Relaxed structures: In0.5625Ga0.4375Sb/InSb on In0.5625Ga0.4375Sb(001)

Each layer is strained to the substrate's lattice, and an alloy is one quasirandom cell.

Bulk InSb, strained in its (001) plane (InSb), relaxed in r2SCAN+rVV10:
{"group": "I-4m2", "cell": {"a": 4.486, "c": 6.725}, "sites": [["In", "2d", 0, 0.5, 0.75], ["Sb", "2b", 0, 0, 0.5]]}

A superlattice of the two layers (11 Ga, 37 In and 48 Sb atoms), relaxed in r2SCAN:
96
Lattice="8.9718 0 0 0 8.9718 0 0 0 39.2036" pbc="T T T"
Ga 4.51 4.507 0.795
In 8.952 4.501 0.78
In 4.508 8.959 0.837
In 8.946 8.953 0.84
Sb 2.33 4.561 2.325
Sb 6.646 4.487 2.401
Sb 2.243 8.88 2.49
Sb 6.725 0.009 2.566
Ga 2.261 6.663 3.949
In 2.253 2.29 3.991
Ga 6.706 2.304 3.974
Ga 6.71 6.679 3.953
Sb 4.487 6.637 5.447
Sb 8.969 6.624 5.42
Sb 8.859 2.344 5.536
Sb 4.588 2.335 5.563
Ga 4.519 4.524 7.063
Ga 8.934 4.523 7.055
In 4.521 8.936 7.073
In 8.927 8.934 7.07
Sb 2.241 4.493 8.485
Sb 6.727 4.584 8.597
Sb 2.249 0.007 8.687
Sb 6.712 8.866 8.801
In 2.268 2.316 10.27
In 6.71 2.301 10.275
In 2.262 6.669 10.266
Ga 6.707 6.66 10.266
Sb 8.866 6.696 11.792
Sb 0.004 2.257 11.913
Sb 4.589 6.613 11.879
Sb 4.489 2.358 11.996
Ga 4.528 4.525 13.538
In 8.939 4.521 13.542
In 4.524 8.934 13.493
In 8.929 8.922 13.502
Sb 2.339 4.594 15.059
Sb 2.244 8.855 15.117
Sb 6.641 4.492 15.176
Sb 6.722 8.97 15.237
In 2.257 2.256 16.637
Ga 6.703 2.262 16.68
Ga 2.266 6.707 16.669
Ga 6.709 6.714 16.687
Sb 0.006 6.708 18.131
Sb 4.565 2.242 18.244
Sb 8.883 2.261 18.2
Sb 4.482 6.73 18.177
In 8.958 8.951 19.84
In 4.499 4.508 19.899
In 8.958 4.507 19.883
In 4.5 8.952 19.89
Sb 2.23 0 21.534
Sb 2.239 4.488 21.554
Sb 6.733 4.505 21.583
Sb 6.742 8.954 21.565
In 2.239 2.239 23.23
In 6.734 2.239 23.233
In 2.239 6.736 23.234
In 6.734 6.735 23.268
Sb 0.002 2.242 24.921
Sb 4.486 2.24 24.914
Sb 0.01 6.732 24.934
Sb 4.478 6.733 24.927
In 0.004 0.004 26.61
In 4.484 0.004 26.607
In 0.004 4.484 26.606
In 4.484 4.484 26.603
Sb 2.244 0.002 28.291
Sb 6.73 0.001 28.287
Sb 2.244 4.486 28.29
Sb 6.731 4.487 28.286
In 2.242 2.243 29.971
In 6.733 2.243 29.971
In 2.242 6.731 29.972
In 6.733 6.731 29.972
Sb 4.486 2.244 31.645
Sb 0.003 2.237 31.659
Sb 0.002 6.736 31.664
Sb 4.487 6.73 31.651
In 4.485 0.004 33.328
In 0.004 4.484 33.335
In 4.485 4.483 33.327
In 0.004 0.004 33.362
Sb 2.266 0.005 35.039
Sb 6.71 0.013 35.026
Sb 2.248 4.482 35.017
Sb 6.726 4.474 35.004
In 2.271 2.254 36.722
In 6.704 2.254 36.72
In 2.271 6.719 36.707
In 6.704 6.719 36.673
Sb 8.955 6.744 38.322
Sb 0.001 2.225 38.364
Sb 4.508 6.646 38.419
Sb 4.488 2.331 38.459
